Relaxed surfaces of CdHf3B4 (P3m1)

Miller indices refer to the conventional cell with roughly a = 3.1 Å, c = 23.9 Å. A slab's termination, or an adsorbate's site, needn't be the most stable one. Unless it was free, the lattice is the bulk crystal's, which may come from another functional.

A (0001) slab (8 B, 2 Cd and 6 Hf atoms), relaxed in r2SCAN with the first 10 atoms held:
16
Lattice="3.1475 0 0 -1.5737 2.7258 0 0 0 36.4697" pbc="T T F"
Hf 0 0 13.43
B 1.574 0.909 15.173
B 0 1.817 15.173
Hf 0 0 16.916
B 1.574 0.909 18.65
B 0 1.817 18.645
Hf 0 0 20.374
B 1.574 0.909 22.139
B 0 1.817 22.129
Hf 0 0 23.871
Cd 0 1.817 7.454
Hf 0 0 10.011
B 1.574 0.909 11.683
B 0 1.817 11.69
Hf 0 1.817 26.418
Cd 0 0 29.016
